Relaxed structures from a DFT study of an O vacancy in amorphous In-Ga-Zn oxide (In:Ga:Zn = 10:1:1)

They can include metastable forms and reference structures, such as a clean host or a free molecule. Learned potentials proposed many of the starting structures, and made any amorphous part.

A periodic cell (Ga6In60O104Zn6, charge +2), relaxed in r2SCAN:
176
Lattice="13.3499 0 0 0 13.3499 0 0 0 13.3499" pbc="T T T"
O 7.389 3.552 0.114
O 3.676 3.591 0.153
O 10.929 8.322 0.188
O 9.575 5.723 0.401
In 10.301 12.772 0.392
O 11.521 10.998 0.474
Zn 0.601 0.539 0.562
In 7.606 1.412 0.625
O 0.413 4.024 0.678
O 6.152 9.757 0.732
In 4.034 1.49 0.907
O 0.637 9.13 0.923
In 2.219 5.057 0.95
In 12.184 2.657 1.095
O 1.35 12.218 1.137
O 3.958 12.619 1.054
In 12.678 7.421 1.284
O 5.956 5.566 1.407
Zn 13.295 10.954 1.513
O 4.127 7.947 1.764
In 10.37 9.493 1.8
O 8.644 10.458 1.8
In 5.613 11.625 1.781
O 7.16 13.078 1.877
O 1.149 6.654 2.095
O 5.453 2.46 2.191
Ga 9.649 6.099 2.158
In 2.229 8.619 2.2
O 13.223 1.292 2.336
In 7.012 4.095 2.344
O 10.131 13.177 2.418
In 7.204 9.003 2.453
O 10.979 3.337 2.593
O 11.439 6.243 2.649
O 2.864 1.605 2.665
O 8.024 2.257 2.67
O 8.959 7.775 2.693
O 3.223 5.041 2.871
In 2.723 12.594 2.918
In 4.863 6.396 2.966
O 11.905 8.912 3.047
O 2.628 10.481 3.185
O 12.693 11.717 3.228
In 8.559 11.99 3.237
O 8.654 5.098 3.378
In 6.384 1.022 3.497
In 11.851 0.221 3.582
In 4.052 3.199 3.643
O 0.73 3.965 3.648
O 6.568 10.679 3.563
O 4.854 12.814 3.553
In 12.161 4.584 3.841
O 6.272 7.656 3.885
In 1.229 1.966 3.963
In 9.587 2.672 3.972
O 5.668 4.642 4.061
In 1.649 5.92 4.117
O 2.555 7.938 4.213
Zn 11.638 7.44 4.39
In 11.742 10.49 4.573
O 9.712 10.895 4.637
In 8.187 6.812 4.719
O 2.106 0.001 4.813
Ga 2.785 9.662 4.837
O 7.588 13.125 4.787
O 5.386 2.031 5.047
O 13.016 6.202 4.993
O 10.416 0.996 5.05
O 13.056 1.158 5.173
In 5.776 11.917 5.24
O 2.8 2.678 5.329
O 10.999 3.734 5.362
O 4.402 10.217 5.616
O 8.315 2.885 5.665
O 10.107 6.541 5.729
O 7.956 8.618 5.735
In 5.954 8.888 5.718
In 6.414 3.695 5.804
Zn 3.804 1.043 5.895
O 11.765 8.766 5.908
O 2.14 5.428 6.071
O 1.841 10.454 6.195
O 12.585 11.407 6.212
In 8.91 0.41 6.34
O 7.425 5.54 6.309
In 0.708 12.823 6.298
In 8.908 10.354 6.508
In 11.849 2.129 6.596
In 9.428 4.507 6.567
O 4.515 12.813 6.642
O 6.891 10.98 6.857
In 3.046 3.864 7.042
In 0.318 5.928 7.013
O 4.723 7.806 6.986
In 0.101 9.546 7.019
Ga 10.729 7.656 7.109
O 5.122 4.303 7.412
O 1.241 7.827 7.368
In 3.47 11.167 7.453
O 9.736 12.085 7.473
O 12.893 3.891 7.694
In 5.785 6.245 7.716
O 12.706 0.538 7.816
O 7.52 0.701 7.797
O 10.145 2.542 7.819
O 3.872 2.029 7.947
O 9.701 8.947 7.905
O 12.113 6.965 8.096
O 1.875 12.517 8.138
O 9.72 5.253 8.481
In 2.95 7.872 8.483
In 6.771 12.238 8.635
O 2.317 4.844 8.754
O 12.794 10.385 8.754
In 11.404 12.085 8.823
O 7.293 6.586 9.069
O 2.886 9.892 9.109
In 3.3 0.338 9.154
In 11.156 3.902 9.214
O 4.734 11.97 9.16
In 8.607 1.72 9.314
In 5.253 2.995 9.252
O 7.281 3.484 9.255
Ga 0.091 0.846 9.511
In 0.764 3.708 9.478
O 4.455 6.813 9.524
Ga 8.25 5.063 9.575
O 1.716 1.713 9.809
In 9.32 9.389 9.859
O 10.168 0.333 10.019
O 7.799 10.905 9.961
In 0.987 11.065 9.983
O 12.483 2.36 10.141
In 12.785 7.37 10.078
O 12.522 5.188 10.257
O 1.591 7.277 10.259
O 12.938 12.666 10.321
O 7.276 0.325 10.409
O 10.566 10.926 10.546
O 4.498 1.322 10.587
O 9.686 3.074 10.621
In 3.057 5.704 10.747
In 6.402 7.462 10.661
O 10.9 8.091 10.772
In 4.114 10.646 10.826
Zn 8.982 12.373 10.842
O 4.494 4.058 10.936
O 2.524 12.05 11.054
O 0.149 9.464 11.24
O 8.612 5.57 11.291
O 5.582 9.217 11.309
O 1.586 4.17 11.387
Ga 5.792 0.255 11.496
In 11.045 1.584 11.534
O 8.212 8.56 11.529
In 2.92 2.553 11.642
In 11.63 9.864 12.022
O 5.51 11.864 11.991
In 9.647 7.17 12.237
In 7.154 10.48 12.184
In 13.027 4.79 12.255
O 5.608 6.552 12.277
In 1.495 8.21 12.301
O 3.13 9.505 12.483
In 9.233 3.965 12.557
O 13.124 6.843 12.612
O 11.335 3.537 12.71
O 8.699 11.855 12.67
O 2.812 6.502 12.795
In 5.506 4.573 12.925
O 2.309 1.079 12.983
O 5.773 1.276 13.01
Zn 2.633 12.295 12.963
O 9.441 1.334 13.051
In 4.664 8.229 13.147
O 12.098 0.773 13.212

A periodic cell (Ga6In60O104Zn6, charge +2), relaxed in HSE06:
176
Lattice="13.3499 0 0 0 13.3499 0 0 0 13.3499" pbc="T T T"
O 3.676 3.582 0.144
O 7.392 3.56 0.103
O 10.942 8.319 0.182
O 9.567 5.752 0.382
In 10.292 12.765 0.399
O 11.52 10.999 0.459
Zn 0.6 0.549 0.58
In 7.606 1.436 0.636
O 0.402 4.01 0.678
O 6.173 9.778 0.73
In 4.042 1.49 0.914
In 2.204 5.042 0.946
O 0.63 9.109 0.951
In 12.163 2.66 1.109
O 3.967 12.616 1.073
O 1.353 12.228 1.157
In 12.685 7.397 1.282
O 5.942 5.538 1.392
Zn 13.297 10.96 1.528
O 4.096 7.932 1.725
In 10.4 9.505 1.771
O 8.691 10.476 1.844
In 5.638 11.656 1.784
O 7.17 13.104 1.881
Ga 9.643 6.137 2.136
O 1.142 6.641 2.108
O 5.461 2.454 2.192
In 2.219 8.601 2.213
O 13.222 1.309 2.341
In 7.01 4.099 2.344
In 7.229 9.034 2.447
O 10.131 13.202 2.414
O 10.982 3.298 2.638
O 11.434 6.242 2.637
O 2.875 1.621 2.668
O 8.024 2.278 2.686
O 8.959 7.806 2.671
O 3.211 5.032 2.858
In 4.846 6.391 2.918
In 2.744 12.582 2.931
O 11.865 8.937 3.086
O 2.607 10.467 3.197
O 12.599 11.722 3.207
In 8.572 12.015 3.232
O 8.627 5.152 3.338
In 6.39 1.034 3.508
O 6.575 10.7 3.526
In 11.85 0.248 3.574
In 4.059 3.2 3.633
O 4.872 12.823 3.562
O 0.713 3.96 3.676
In 12.149 4.584 3.845
O 6.255 7.656 3.825
In 1.237 1.967 3.964
In 9.576 2.659 4.014
O 5.648 4.661 4.032
In 1.645 5.9 4.119
O 2.592 7.911 4.202
Zn 11.637 7.457 4.399
In 11.703 10.512 4.595
In 8.17 6.814 4.694
O 9.7 11.028 4.742
O 2.065 0.002 4.78
Ga 2.818 9.637 4.833
O 7.594 13.128 4.771
O 5.417 2.075 5.04
O 13.007 6.207 4.985
O 10.402 0.988 5.076
O 13.038 1.19 5.171
In 5.807 11.895 5.229
O 2.822 2.679 5.33
O 11.005 3.748 5.376
O 8.31 3.05 5.633
O 4.447 10.208 5.582
O 10.08 6.559 5.728
O 7.912 8.646 5.651
In 5.905 8.804 5.654
In 6.404 3.77 5.783
Zn 3.87 1.074 5.916
O 11.742 8.786 5.944
O 2.103 5.409 6.078
O 1.916 10.357 6.238
O 12.695 11.381 6.153
In 9.003 0.134 6.317
O 7.364 5.629 6.303
In 0.701 12.883 6.306
In 8.886 10.278 6.538
In 11.84 2.149 6.607
In 9.433 4.557 6.562
O 4.53 12.796 6.598
O 6.945 11.044 6.868
In 3.047 3.866 7.038
In 0.29 5.92 6.999
O 4.701 7.808 6.987
In 0.124 9.553 7.009
Ga 10.724 7.649 7.121
O 5.112 4.315 7.41
O 1.199 7.805 7.413
In 3.48 11.186 7.441
O 9.842 11.945 7.511
O 12.898 3.904 7.711
In 5.743 6.255 7.732
O 7.671 0.616 7.767
O 12.72 0.56 7.81
O 10.178 2.572 7.842
O 3.896 2.031 7.95
O 9.618 8.862 7.929
O 12.084 6.92 8.1
O 1.909 12.549 8.095
O 9.691 5.239 8.484
In 2.916 7.897 8.497
In 6.776 12.249 8.646
O 12.838 10.394 8.745
O 2.338 4.781 8.775
In 11.43 12.054 8.898
In 3.3 0.357 9.148
O 7.225 6.537 9.104
O 2.899 9.909 9.109
O 4.733 11.992 9.142
In 11.146 3.908 9.223
In 8.644 1.717 9.268
In 5.242 3.015 9.262
O 7.273 3.451 9.258
Ga 0.082 0.852 9.512
In 0.755 3.693 9.481
O 4.404 6.832 9.527
Ga 8.226 5.038 9.576
O 1.711 1.706 9.807
In 9.33 9.402 9.87
O 10.181 0.328 10.042
O 7.816 10.916 9.962
In 1.002 11.043 10.006
In 12.771 7.326 10.066
O 12.476 2.354 10.158
O 12.507 5.168 10.276
O 1.551 7.258 10.259
O 12.97 12.657 10.311
O 7.258 0.342 10.372
O 4.484 1.337 10.592
O 9.679 3.069 10.627
O 10.588 10.9 10.569
In 3.03 5.689 10.736
In 6.388 7.466 10.673
O 10.92 8.085 10.775
In 4.12 10.654 10.813
O 4.495 4.072 10.941
Zn 8.968 12.394 10.851
O 2.527 12.027 11.067
O 8.626 5.573 11.275
O 5.597 9.236 11.296
O 0.169 9.475 11.272
O 1.569 4.143 11.383
Ga 5.793 0.272 11.486
O 8.217 8.554 11.507
In 11.025 1.6 11.552
In 2.916 2.553 11.649
In 11.653 9.845 12.032
O 5.516 11.873 11.957
In 9.649 7.178 12.218
In 7.153 10.493 12.16
In 13.022 4.772 12.262
O 5.599 6.579 12.293
In 1.492 8.177 12.297
O 3.132 9.457 12.439
In 9.222 3.994 12.546
O 13.123 6.817 12.63
O 11.31 3.546 12.734
O 8.71 11.822 12.667
O 2.768 6.45 12.775
In 5.488 4.588 12.919
O 2.324 1.082 12.992
O 5.782 1.258 13.019
O 9.421 1.287 13.045
Zn 2.632 12.317 12.975
In 4.684 8.27 13.145
O 12.088 0.794 13.222

A periodic cell (Ga6In60O104Zn6, charge +2), relaxed in r2SCAN:
176
Lattice="13.3499 0 0 0 13.3499 0 0 0 13.3499" pbc="T T T"
O 7.4 3.541 0.093
O 3.7 3.636 0.143
O 10.912 8.32 0.197
Zn 0.672 0.48 0.442
O 9.582 5.716 0.399
In 10.311 12.782 0.383
O 11.505 10.995 0.493
In 7.6 1.397 0.602
O 0.432 4.058 0.667
O 6.153 9.758 0.735
In 4.009 1.436 0.864
In 2.243 5.082 0.925
O 0.618 9.135 0.941
In 12.257 2.632 1.079
O 1.335 12.163 1.139
O 3.942 12.537 1.055
In 12.676 7.417 1.277
O 6.005 5.58 1.397
Zn 13.254 10.947 1.563
O 4.136 7.952 1.793
In 10.361 9.491 1.817
O 8.632 10.455 1.819
In 5.609 11.609 1.828
O 7.16 13.065 1.876
O 5.454 2.44 2.147
O 1.161 6.661 2.075
Ga 9.655 6.098 2.155
In 2.228 8.627 2.205
O 13.275 1.249 2.297
In 7.031 4.082 2.323
O 10.143 13.168 2.413
In 7.202 8.997 2.451
O 8.037 2.248 2.65
O 11.034 3.282 2.59
O 11.445 6.246 2.642
O 2.885 1.575 2.654
O 8.961 7.77 2.701
O 3.237 5.051 2.856
In 2.71 12.603 2.915
In 4.89 6.38 2.952
O 11.9 8.93 3.063
O 2.632 10.495 3.179
In 8.569 11.999 3.241
O 12.704 11.728 3.277
O 8.677 5.083 3.375
In 6.389 1.027 3.477
In 11.865 0.248 3.559
In 4.065 3.197 3.598
O 0.74 3.974 3.615
O 6.542 10.646 3.6
O 4.854 12.824 3.566
In 12.17 4.585 3.825
In 1.235 1.976 3.93
O 6.286 7.646 3.879
In 9.596 2.686 3.955
O 5.688 4.629 4.035
In 1.651 5.928 4.095
O 2.503 7.971 4.223
Zn 11.653 7.451 4.396
In 11.729 10.508 4.606
O 9.695 10.885 4.644
In 8.208 6.825 4.721
O 2.106 0.015 4.814
Ga 2.755 9.691 4.84
O 7.587 13.131 4.781
O 10.421 1.005 5.04
O 5.39 2.036 5.022
O 13.021 6.201 4.986
O 13.062 1.183 5.151
O 2.805 2.712 5.291
O 11 3.749 5.347
In 5.768 11.95 5.261
O 4.376 10.245 5.625
O 8.321 2.884 5.654
O 10.121 6.56 5.732
In 5.934 8.916 5.658
Zn 3.78 1.055 5.82
In 6.42 3.694 5.79
O 7.932 8.617 5.762
O 11.781 8.777 5.918
O 2.153 5.462 6.046
O 1.809 10.508 6.185
In 8.911 0.433 6.33
O 7.448 5.54 6.294
O 12.551 11.433 6.261
In 0.696 12.834 6.289
In 8.887 10.361 6.517
In 11.858 2.151 6.579
In 9.437 4.507 6.566
O 4.484 12.859 6.646
O 6.88 11.014 6.864
In 3.067 3.909 7.008
In 0.337 5.956 7.008
O 4.737 7.815 6.951
In 0.1 9.562 7.04
Ga 10.741 7.668 7.119
O 1.267 7.855 7.345
O 5.143 4.351 7.389
In 3.453 11.197 7.445
O 9.717 12.098 7.475
O 12.899 3.921 7.681
In 5.838 6.284 7.681
O 12.714 0.568 7.795
O 7.524 0.731 7.79
O 10.154 2.568 7.809
O 3.904 2.107 7.905
O 9.709 8.964 7.907
O 12.142 7.006 8.105
O 1.876 12.556 8.151
In 2.979 7.886 8.448
O 9.737 5.277 8.474
In 6.794 12.266 8.639
O 2.314 4.901 8.722
O 12.806 10.397 8.78
In 11.406 12.099 8.807
In 3.34 0.42 9.05
O 7.31 6.62 9.076
O 2.931 9.902 9.082
O 4.738 12.035 9.145
In 5.272 3.056 9.237
O 7.304 3.514 9.245
In 11.17 3.919 9.21
In 8.619 1.738 9.31
Ga 0.117 0.871 9.482
In 0.781 3.741 9.459
O 4.476 6.836 9.506
Ga 8.267 5.094 9.572
O 1.739 1.75 9.763
In 9.312 9.396 9.861
O 10.17 0.339 10.006
O 7.785 10.905 9.964
In 0.974 11.098 10.015
O 12.507 2.382 10.128
In 12.793 7.395 10.101
O 12.53 5.211 10.251
O 1.613 7.338 10.268
O 12.93 12.708 10.304
O 7.291 0.337 10.405
O 4.513 1.359 10.541
O 10.563 10.936 10.543
O 9.713 3.075 10.617
In 3.062 5.748 10.734
In 6.366 7.484 10.652
O 10.885 8.101 10.782
In 4.138 10.699 10.765
Zn 8.987 12.382 10.844
O 4.501 4.098 10.919
O 2.489 11.949 11.158
O 8.63 5.563 11.295
O 5.511 9.22 11.331
O 0.132 9.479 11.266
O 1.604 4.217 11.368
Ga 5.778 0.27 11.461
In 11.075 1.577 11.516
O 8.182 8.569 11.527
In 2.933 2.587 11.625
In 11.605 9.87 12.035
O 5.524 11.872 11.952
In 13.03 4.8 12.245
In 9.624 7.176 12.242
In 7.145 10.488 12.187
O 5.611 6.578 12.287
In 1.493 8.256 12.323
In 9.258 3.951 12.557
O 13.131 6.858 12.601
O 11.361 3.521 12.713
O 3.093 9.637 12.669
O 8.706 11.849 12.67
O 2.837 6.584 12.787
In 5.527 4.591 12.916
O 2.303 1.169 12.97
O 5.763 1.258 12.994
O 9.446 1.331 13.036
Zn 2.661 11.712 13.107
O 12.124 0.748 13.186
In 4.652 8.252 13.171

A periodic cell (Ga6In60O104Zn6, charge +2), relaxed in HSE06:
176
Lattice="13.3499 0 0 0 13.3499 0 0 0 13.3499" pbc="T T T"
O 7.411 3.513 0.06
O 3.72 3.597 0.088
O 10.874 8.281 0.228
Zn 0.698 0.469 0.406
O 9.58 5.692 0.372
In 10.319 12.795 0.372
O 11.443 10.986 0.549
In 7.589 1.379 0.596
O 0.458 3.993 0.613
O 6.168 9.79 0.747
In 4.013 1.401 0.823
In 2.261 5.023 0.892
In 12.239 2.634 1.08
O 3.938 12.499 1.079
O 0.384 9.127 1.168
O 1.281 12.158 1.196
In 12.685 7.32 1.264
O 6.012 5.51 1.362
Zn 13.182 10.963 1.709
In 10.347 9.466 1.825
O 4.21 7.907 1.866
In 5.571 11.596 1.924
O 7.128 13.052 1.888
O 1.223 6.636 1.972
O 8.638 10.458 2.011
O 5.463 2.403 2.107
Ga 9.647 6.12 2.113
In 2.27 8.693 2.07
O 13.287 1.268 2.269
In 7.071 4.058 2.292
O 10.16 13.215 2.396
In 7.173 8.993 2.457
O 2.881 1.577 2.62
O 11.054 3.224 2.646
O 11.437 6.276 2.625
O 8.914 7.767 2.633
O 8.05 2.235 2.656
O 3.236 5.016 2.824
In 4.915 6.306 2.913
In 2.684 12.632 2.906
O 2.683 10.536 3.131
In 8.597 12.094 3.229
O 8.678 5.114 3.329
O 11.626 9.065 3.34
O 12.618 11.774 3.405
In 11.871 0.327 3.547
In 6.386 1.045 3.479
In 4.084 3.191 3.541
O 0.699 4.035 3.578
O 4.84 12.864 3.618
O 6.369 10.537 3.652
In 12.136 4.622 3.835
O 6.295 7.585 3.845
In 1.223 2.05 3.88
In 9.584 2.663 4.01
O 5.707 4.61 3.98
In 1.635 5.983 4.021
O 2.398 8.037 4.13
Zn 11.62 7.518 4.506
In 8.212 6.823 4.684
O 7.55 13.129 4.748
O 2.064 0.048 4.781
Ga 2.71 9.722 4.779
In 11.599 10.624 4.773
O 5.395 2.085 4.99
O 13.009 6.251 4.973
O 9.617 11.299 4.96
O 10.419 0.987 5.079
O 13.058 1.269 5.114
O 2.807 2.75 5.231
In 5.768 11.97 5.296
O 11.004 3.774 5.351
In 5.868 8.927 5.478
Zn 3.752 1.037 5.623
O 8.316 3.076 5.611
O 7.891 8.668 5.625
O 4.33 10.277 5.62
O 10.11 6.592 5.749
In 6.413 3.759 5.764
O 2.152 5.497 5.965
O 11.687 8.856 6.085
O 1.768 10.513 6.138
In 9.108 13.245 6.24
O 7.437 5.632 6.275
In 0.669 12.912 6.279
O 12.561 11.482 6.386
In 11.873 2.208 6.58
In 9.449 4.552 6.569
In 8.826 10.194 6.643
O 4.442 12.927 6.618
In 3.106 3.981 6.928
O 4.775 7.882 6.916
O 6.909 11.07 6.88
In 0.373 5.974 6.983
In 0.107 9.574 7.052
Ga 10.72 7.617 7.213
O 5.161 4.463 7.343
O 1.283 7.872 7.344
In 3.404 11.24 7.367
In 5.894 6.373 7.619
O 7.821 0.574 7.687
O 12.926 3.968 7.666
O 9.794 11.802 7.677
O 12.787 0.666 7.751
O 10.223 2.668 7.824
O 3.989 2.257 7.855
O 9.533 8.758 8.019
O 12.171 6.977 8.123
O 1.93 12.64 8.086
In 3.01 7.938 8.394
O 9.74 5.327 8.469
In 6.881 12.288 8.644
O 2.301 4.921 8.655
In 3.445 0.532 8.82
O 12.863 10.272 8.865
In 11.462 11.977 8.936
O 2.985 9.95 9.015
O 7.24 6.607 9.134
O 4.786 12.126 9.055
In 8.726 1.73 9.184
In 5.311 3.164 9.208
O 7.351 3.505 9.171
In 11.189 3.962 9.216
Ga 0.179 0.863 9.434
In 0.806 3.715 9.397
O 4.439 6.893 9.49
Ga 8.262 5.108 9.55
O 1.799 1.753 9.687
In 9.316 9.405 9.939
O 10.226 0.297 10.022
O 7.782 10.899 10.008
O 12.556 2.363 10.122
In 12.776 7.378 10.111
In 0.992 10.976 10.11
O 13.043 12.665 10.237
O 7.323 0.382 10.319
O 12.543 5.202 10.257
O 1.589 7.356 10.276
O 4.536 1.391 10.454
O 9.745 3.045 10.59
In 4.253 10.812 10.603
In 3.037 5.739 10.662
In 6.272 7.53 10.651
O 10.599 10.887 10.65
O 10.877 8.074 10.829
O 4.528 4.143 10.886
Zn 8.977 12.41 10.878
O 1.625 4.18 11.297
O 8.664 5.526 11.271
Ga 5.809 0.327 11.38
O 5.359 9.233 11.401
O 0.132 9.422 11.389
O 2.498 11.563 11.351
In 11.096 1.582 11.496
O 8.122 8.568 11.544
In 2.958 2.561 11.565
O 5.571 11.916 11.843
In 11.614 9.803 12.141
In 13.059 4.732 12.209
In 9.569 7.157 12.239
In 7.118 10.508 12.214
O 5.655 6.598 12.316
In 1.48 8.122 12.345
In 9.26 3.923 12.522
O 13.133 6.79 12.613
O 11.359 3.507 12.714
O 2.856 6.49 12.73
O 8.69 11.841 12.698
O 2.326 1.161 12.92
In 5.527 4.585 12.885
O 5.774 1.231 12.958
O 9.428 1.303 13.019
O 12.122 0.744 13.165
In 4.664 8.204 13.247
O 2.888 9.387 13.293
Zn 2.636 11.465 13.286

A periodic cell (Ga6In60O104Zn6, charge +2), relaxed in r2SCAN:
176
Lattice="13.3499 0 0 0 13.3499 0 0 0 13.3499" pbc="T T T"
O 7.388 3.585 0.108
O 3.648 3.561 0.176
O 10.972 8.362 0.179
O 9.58 5.799 0.378
In 10.339 12.788 0.364
O 11.584 11.02 0.493
Zn 0.556 0.504 0.605
In 7.598 1.457 0.635
O 0.404 4.018 0.636
O 6.196 9.775 0.676
In 4.019 1.474 0.935
In 2.213 5.03 0.96
O 0.69 9.119 0.971
O 3.959 12.591 1.019
In 12.186 2.67 1.075
O 1.341 12.19 1.185
In 12.718 7.434 1.316
O 5.913 5.529 1.419
Zn 13.317 10.909 1.604
O 4.194 7.939 1.735
O 8.664 10.437 1.735
In 5.636 11.624 1.732
In 10.403 9.501 1.811
O 7.189 13.069 1.838
Ga 9.673 6.108 2.146
O 1.189 6.629 2.118
O 5.457 2.433 2.218
In 2.296 8.572 2.188
O 13.21 1.291 2.333
In 6.992 4.085 2.362
In 7.216 8.972 2.409
O 10.178 13.119 2.405
O 10.989 3.336 2.586
O 11.464 6.238 2.647
O 2.889 1.557 2.707
O 8.03 2.25 2.672
O 8.985 7.781 2.688
O 3.244 4.983 2.872
In 2.747 12.545 2.922
In 4.845 6.38 2.989
O 11.938 8.929 3.059
O 2.694 10.424 3.179
In 8.577 11.954 3.179
O 8.664 5.092 3.337
O 12.776 11.701 3.382
In 6.41 0.992 3.501
O 6.607 10.656 3.497
O 4.885 12.772 3.521
In 11.869 0.213 3.568
O 0.758 3.913 3.628
In 4.071 3.16 3.699
In 12.198 4.564 3.829
O 6.292 7.63 3.867
In 1.26 1.921 3.985
In 9.599 2.674 3.97
O 5.676 4.62 4.091
In 1.699 5.86 4.125
O 2.715 7.843 4.187
Zn 11.68 7.406 4.378
O 9.735 10.884 4.623
In 8.198 6.759 4.697
In 11.761 10.477 4.666
O 7.626 13.064 4.749
Ga 2.864 9.579 4.812
O 2.124 13.265 4.819
O 10.443 0.982 5.042
O 13.078 6.17 4.993
O 5.432 1.988 5.068
O 13.071 1.127 5.162
In 5.824 11.822 5.172
O 11.028 3.724 5.343
O 2.838 2.564 5.393
O 8.341 2.902 5.64
O 4.455 10.143 5.621
O 10.141 6.512 5.673
O 7.969 8.555 5.719
In 5.964 8.767 5.75
In 6.44 3.668 5.835
O 11.814 8.723 5.888
Zn 3.897 0.991 5.974
O 2.208 5.256 6.035
O 1.869 10.358 6.138
In 9.011 0.205 6.286
O 7.446 5.527 6.314
In 0.714 12.804 6.28
In 8.905 10.255 6.472
O 12.608 11.316 6.453
In 11.857 2.143 6.586
In 9.445 4.487 6.573
O 4.645 12.737 6.621
O 6.925 10.933 6.833
In 0.235 9.309 6.944
In 0.43 5.796 7.015
O 4.763 7.706 7.029
In 3.114 3.752 7.12
Ga 10.761 7.549 7.1
O 1.424 7.661 7.289
O 5.152 4.201 7.443
In 3.503 11.144 7.417
O 9.85 11.921 7.407
O 12.674 0.526 7.736
O 12.914 3.851 7.686
O 7.698 0.598 7.762
O 10.171 2.671 7.822
In 5.811 6.125 7.782
O 9.774 8.894 7.87
O 12.229 6.94 8.003
O 3.934 1.917 8.052
O 1.895 12.423 8.076
O 9.804 5.412 8.423
In 3.047 7.829 8.504
In 11.649 11.683 8.48
In 6.698 12.274 8.536
O 2.276 4.807 8.743
O 12.959 9.848 8.811
O 7.355 6.707 9.014
O 7.35 3.646 9.064
O 2.949 9.859 9.088
In 3.162 0.282 9.247
In 8.603 1.845 9.242
In 11.178 4.005 9.209
O 4.714 11.973 9.159
In 5.417 2.743 9.398
Ga 13.267 0.791 9.475
In 0.742 3.637 9.485
Ga 8.326 5.172 9.518
O 4.506 6.738 9.568
O 1.558 1.631 9.777
In 9.333 9.375 9.796
In 12.86 7.563 9.928
O 7.861 11.056 9.898
In 1.069 10.904 9.958
O 12.939 12.447 10.039
O 10.022 0.507 10.086
O 6.72 1.031 10.117
O 12.395 2.336 10.132
O 12.568 5.245 10.228
O 1.633 7.301 10.249
O 10.698 10.864 10.354
O 9.648 3.251 10.599
In 3.067 5.634 10.721
In 6.47 7.445 10.677
O 10.962 8.119 10.744
Zn 9.274 12.262 10.691
O 4.181 1.232 10.786
In 4.17 10.654 10.83
O 4.55 3.992 10.955
O 2.519 12.005 11.051
O 8.576 5.709 11.257
O 5.661 9.245 11.264
O 1.567 4.148 11.373
O 0.211 9.496 11.357
Ga 5.682 0.353 11.493
O 8.274 8.631 11.485
In 10.934 1.703 11.562
In 2.83 2.541 11.726
O 5.625 11.928 11.912
In 11.654 9.899 12.022
In 7.232 10.53 12.128
In 13.005 4.84 12.232
In 9.711 7.236 12.214
O 5.695 6.573 12.314
In 1.541 8.157 12.318
O 3.181 9.469 12.446
In 9.184 4.092 12.529
O 8.901 11.767 12.524
O 11.29 3.596 12.722
O 13.177 6.849 12.687
O 2.845 6.433 12.774
In 5.472 4.575 12.921
O 5.76 1.301 13.046
Zn 2.582 12.307 12.965
O 2.238 1.055 13.062
O 9.421 1.316 13.08
In 4.737 8.249 13.126
O 12.087 0.797 13.172
